KMg2Zn2AsO3 (Amm2)

KMg2Zn2AsO3 was derived from KZn4PO3 (P-6m2; itself a randomly generated crystal) by replacing P by As, then replacing 50% of the Zn by Mg in an ordered pattern.

VASP relaxed the cell in PBE, with PBE PAW potentials (O, Mg, K_sv, Zn, As), a 520 eV cutoff, Gaussian smearing of 0.02 eV. That geometry also served for the hybrid HSE06 (VASP). A copy was also relaxed with the machine-learned potential SevenNet-0.

Computing times, on virtual CPUs of a shared server
Method | k-points | One run
PBE (VASP) | 5×5×6 | not given
MS2 (GPAW) | 5×5×6 | 6.6 min on 6 CPUs
HSE06 (VASP) | 3×3×4 | not given
SevenNet-0 | n/a | under 1 s on 1 CPU
One run is the wall time to compute the 9-atom cell from scratch, at fixed geometry with those k-points, plus any analysis of its bands, orbitals and charges, which differs between methods.

The HSE06 k-mesh misses a band edge, which was reached by a step of 0.17 eV along the PBE bands.

The crystal is orthorhombic (Amm2). Its primitive cell in JSON:
{"lattice_angstrom": [[6.4751, 0.0, 0.0], [-3.2376, 5.6981, 0.0], [0.0, 0.0, 4.257]], "species": ["O", "O", "O", "As", "K", "Zn", "Zn", "Mg", "Mg"], "fractional": [[0.5049, 0.0097, 0.0], [0.9928, 0.4974, 0.0], [0.5047, 0.4974, 0.0], [0.0023, 0.0046, 0.5], [0.6588, 0.3175, 0.5], [0.8614, 0.155, 0.0], [0.2936, 0.155, 0.0], [0.8468, 0.6936, 0.0], [0.3348, 0.6697, 0.0]]}

Band gap (eV): PBE gives 0.47, HSE06 gives 1.37
Formation energy (eV/atom): PBE gives −1.353, SevenNet-0 gives −1.373
Volume per atom (Å³): PBE gives 17.45, SevenNet-0 gives 18.08
Bulk modulus (GPa): SevenNet-0 gives 58
Harmonic-mean electron mass (m_e): PBE gives 0.074

In PBE the gap is nearly direct; the valence edge is mainly As p and O p.

At 0 K, SevenNet-0 finds it unstable, with imaginary vibration in a supercell of 72 atoms (down to 26i cm⁻¹).